Relaxed structures: P-1 Te3SeO8(001) on Pna21 ZnSiN2(100)

2 cells of Te3SeO8(001) on 2 of ZnSiN2(100), with [100] along [001]; the film is strained by +4.1% and −3.4% in the plane and −0.6% along its normal. The learned potential PET-MAD placed the film on the substrate, for up to three pairs of terminations. DFT then relaxed up to 6 Å on each side of the interface, with the rest of the substrate held and the rest of the film rigid, and the same atoms of each slab alone.

The interface (56 N, 64 O, 8 Se, 28 Si, 24 Te and 28 Zn atoms), relaxed in r2SCAN+rVV10:
208
Lattice="5.0186 0 0 0 12.4886 0 0 0 53.76" pbc="T T F"
N 0.488 5.348 7.211
N 0.488 11.592 7.211
Zn 2.351 5.465 7.446
Zn 2.351 11.71 7.446
N 0.771 2.506 7.521
N 0.771 8.75 7.521
Si 2.385 2.41 7.77
Si 2.385 8.655 7.77
Zn 5.017 0.754 8.039
N 3.296 3.793 7.989
Zn 5.017 6.998 8.039
N 3.296 10.037 7.989
Si 0.037 3.984 8.063
Si 0.037 10.228 8.063
N 3.017 0.945 8.331
N 3.017 7.189 8.331
N 0.461 4.049 9.815
N 0.461 10.294 9.815
Si 2.495 0.766 10.031
Zn 2.489 3.928 10.014
Si 2.495 7.011 10.031
Zn 2.489 10.172 10.014
N 0.776 0.621 10.096
N 0.776 6.866 10.096
Si 0.016 5.458 10.742
N 3.289 5.623 10.668
Si 0.016 11.703 10.742
N 3.289 11.867 10.668
Zn 0.011 2.342 10.793
Zn 0.011 8.586 10.793
N 2.993 2.179 10.929
N 2.993 8.423 10.929
N 0.476 5.296 12.424
N 0.476 11.54 12.424
Si 2.506 2.341 12.607
Zn 2.51 5.467 12.551
Si 2.506 8.585 12.607
Zn 2.51 11.712 12.551
N 0.771 2.505 12.696
N 0.771 8.749 12.696
N 3.28 3.739 13.278
N 3.28 9.984 13.278
Zn 0 0.777 13.424
Si 5.015 3.903 13.367
Zn 0 7.021 13.424
Si 5.015 10.148 13.367
N 2.985 0.948 13.551
N 2.985 7.193 13.551
N 0.476 4.071 15.038
N 0.476 10.315 15.038
Si 2.506 0.781 15.222
Zn 2.51 3.899 15.165
Si 2.506 7.025 15.222
Zn 2.51 10.143 15.165
N 0.771 0.617 15.31
N 0.771 6.862 15.31
N 3.28 5.627 15.893
N 3.28 11.871 15.893
Zn 0 2.345 16.038
Si 5.015 5.463 15.981
Zn 0 8.589 16.038
Si 5.015 11.707 15.981
N 2.985 2.174 16.165
N 2.985 8.418 16.165
N 0.476 5.296 17.653
N 0.476 11.54 17.653
Si 2.506 2.341 17.836
Zn 2.51 5.467 17.78
Si 2.506 8.585 17.836
Zn 2.51 11.712 17.78
N 0.771 2.505 17.925
N 0.771 8.749 17.925
N 3.28 3.739 18.507
N 3.28 9.984 18.507
Si 5.015 3.903 18.596
Si 5.015 10.148 18.596
Zn 0 0.777 18.652
Zn 0 7.021 18.652
N 2.985 0.948 18.779
N 2.985 7.193 18.779
N 0.468 4.086 20.281
N 0.49 10.305 20.258
Zn 2.511 3.903 20.411
Zn 2.516 10.19 20.38
N 0.768 0.62 20.517
Si 2.509 0.786 20.458
Si 2.51 7.022 20.454
N 0.772 6.862 20.571
N 3.287 11.867 21.102
Zn 4.988 2.337 21.237
Si 5.007 5.46 21.235
N 3.272 5.652 21.185
Zn 0.025 8.612 21.233
Si 5.01 11.711 21.174
N 2.957 2.205 21.357
N 3.013 8.432 21.362
N 0.513 11.536 22.822
N 0.465 5.3 22.962
Si 2.572 8.675 23.004
Si 2.509 2.291 23.096
N 0.749 2.479 23.139
Zn 2.48 5.423 23.113
N 0.833 8.744 23.177
Zn 2.513 11.729 23.17
Zn 4.844 0.766 23.62
N 3.238 3.744 23.685
Zn 4.999 7.057 23.709
N 3.373 9.979 23.749
Si 4.913 3.828 23.772
Si 0.052 10.187 23.779
N 2.984 0.919 23.939
N 3.049 7.287 24.07
O 0.794 10.523 25.232
O 0.27 3.845 25.443
Se 2.67 8.241 25.633
Se 0.81 2.306 26.184
O 1.871 6.829 26.531
O 4.106 8.426 26.45
O 4.447 1.412 26.57
Te 0.3 11.215 26.987
O 1.87 12.236 27.138
Te 2.75 4.873 27.195
O 4.425 5.793 27.228
O 1.144 3.021 27.697
Te 0.45 7.07 28.25
O 1.046 9.887 28.261
Te 3.086 0.908 28.495
O 3.452 3.714 28.587
O 1.725 5.641 28.674
O 4.276 12.005 28.795
Te 4.918 3.627 29.835
Te 2.324 9.82 29.782
O 1.999 0.03 29.917
O 4.502 6.294 29.878
O 1.863 7.991 29.873
O 4.35 1.791 29.987
O 3.715 4.161 31.231
O 1.206 10.406 31.231
O 1.339 2.365 31.302
O 3.848 8.61 31.302
Te 0.861 0.49 31.38
Te 3.371 6.734 31.38
O 1.595 4.638 32.531
O 4.105 10.883 32.531
O 2.395 0.364 32.597
O 4.904 6.609 32.597
Te 2.776 3.124 32.743
Te 0.267 9.368 32.743
O 4.835 1.147 33.682
O 2.326 7.391 33.682
O 3.96 4.311 33.954
Te 0.462 5.427 34.007
O 1.451 10.555 33.954
Te 2.971 11.671 34.007
O 1.548 2.981 34.536
O 4.057 9.225 34.536
Se 0.569 1.66 35.119
Se 3.078 7.904 35.119
O 1.817 0.539 35.396
O 4.327 6.784 35.396
O 1.622 5.259 36.842
O 4.132 11.504 36.842
Se 2.872 4.137 37.115
Se 0.363 10.382 37.115
O 1.894 2.815 37.693
O 4.403 9.059 37.693
Te 2.979 0.374 38.223
Te 0.47 6.619 38.223
O 4.49 1.501 38.275
O 1.981 7.746 38.275
O 3.628 4.649 38.551
O 1.118 10.893 38.551
Te 0.664 2.674 39.493
Te 3.173 8.919 39.493
O 1.051 5.436 39.633
O 3.561 11.68 39.633
O 1.839 1.157 39.701
O 4.349 7.402 39.701
O 2.095 3.434 40.939
Te 2.578 5.308 40.856
O 4.605 9.678 40.939
Te 0.068 11.552 40.856
O 4.738 1.641 41
O 2.229 7.885 41
O 1.432 5.792 42.327
O 3.941 12.037 42.327
O 4.087 3.998 42.393
O 1.578 10.242 42.393
Te 3.582 2.153 42.469
Te 1.073 8.397 42.469
O 1.785 0.03 43.629
O 4.295 6.274 43.629
O 0.098 1.974 43.71
O 2.607 8.218 43.71
Te 0.502 4.812 43.863
Te 3.012 11.057 43.863
O 2.553 2.777 44.787
O 0.044 9.022 44.787
Te 0.67 0.828 45.148
O 1.658 5.939 45.114
Te 3.179 7.072 45.148
O 4.167 12.183 45.114
O 4.274 4.635 45.678
O 1.765 10.879 45.678
Se 3.319 3.294 46.207
Se 0.81 9.539 46.207
O 4.514 2.122 46.499
O 2.005 8.366 46.499

The strained slab of P-1 Te3SeO8(001) alone (64 O, 8 Se and 24 Te atoms), relaxed in r2SCAN+rVV10:
96
Lattice="5.0186 0 0 0 12.4886 0 0 0 34.56" pbc="T T F"
O 3.884 3.621 6.938
O 1.374 9.865 6.937
Se 0.1 2.475 7.188
Se 2.608 8.719 7.187
O 4.201 1.119 7.726
O 1.691 7.362 7.726
Te 2.757 4.935 8.27
O 4.3 6.032 8.315
Te 0.247 11.179 8.269
O 1.79 12.277 8.314
O 0.876 2.998 8.601
O 3.384 9.241 8.601
Te 2.924 0.941 9.536
Te 0.416 7.186 9.537
O 3.311 3.789 9.707
O 0.802 10.034 9.707
O 1.654 5.752 9.78
O 4.164 11.996 9.779
Te 4.838 3.603 10.939
Te 2.329 9.848 10.938
O 4.325 1.772 11.039
O 1.816 8.016 11.04
O 4.49 6.241 11.069
O 1.981 12.486 11.069
O 3.696 4.137 12.391
O 1.186 10.381 12.391
Te 0.842 0.465 12.541
O 1.319 2.341 12.463
Te 3.352 6.71 12.541
O 3.829 8.585 12.463
O 1.576 4.614 13.692
O 4.085 10.858 13.692
O 2.375 0.34 13.758
O 4.885 6.584 13.758
Te 2.757 3.099 13.904
Te 0.248 9.344 13.904
O 4.816 1.123 14.843
O 2.306 7.367 14.843
O 3.941 4.287 15.115
O 1.432 10.531 15.115
Te 0.443 5.402 15.168
Te 2.952 11.647 15.168
O 1.529 2.957 15.697
O 4.038 9.201 15.697
Se 0.55 1.635 16.28
Se 3.059 7.88 16.28
O 1.798 0.515 16.556
O 4.307 6.759 16.556
O 1.603 5.235 18.003
O 4.112 11.479 18.003
Se 2.853 4.113 18.276
Se 0.344 10.357 18.276
O 1.875 2.79 18.854
O 4.384 9.035 18.854
Te 2.96 0.35 19.384
O 4.471 1.477 19.436
Te 0.451 6.594 19.384
O 1.962 7.721 19.436
O 3.608 4.624 19.711
O 1.099 10.869 19.711
Te 0.645 2.65 20.654
Te 3.154 8.894 20.654
O 1.032 5.411 20.793
O 3.541 11.655 20.793
O 1.82 1.133 20.862
O 4.329 7.377 20.862
Te 2.558 5.284 22.017
Te 0.049 11.528 22.017
O 2.076 3.409 22.1
O 4.586 9.654 22.1
O 4.719 1.616 22.16
O 2.209 7.861 22.16
O 1.412 5.768 23.487
O 3.922 12.012 23.487
Te 3.563 2.128 23.63
O 4.068 3.973 23.554
Te 1.053 8.373 23.63
O 1.559 10.217 23.554
O 1.766 0.005 24.79
O 4.275 6.25 24.79
O 0.079 1.95 24.87
O 2.588 8.194 24.87
Te 0.483 4.788 25.024
Te 2.992 11.032 25.024
O 2.534 2.753 25.948
O 0.025 8.997 25.948
Te 0.651 0.804 26.308
O 1.639 5.914 26.275
Te 3.16 7.048 26.308
O 4.148 12.159 26.275
O 4.255 4.61 26.839
O 1.746 10.854 26.839
Se 3.3 3.27 27.368
Se 0.791 9.514 27.368
O 4.495 2.097 27.66
O 1.985 8.341 27.66
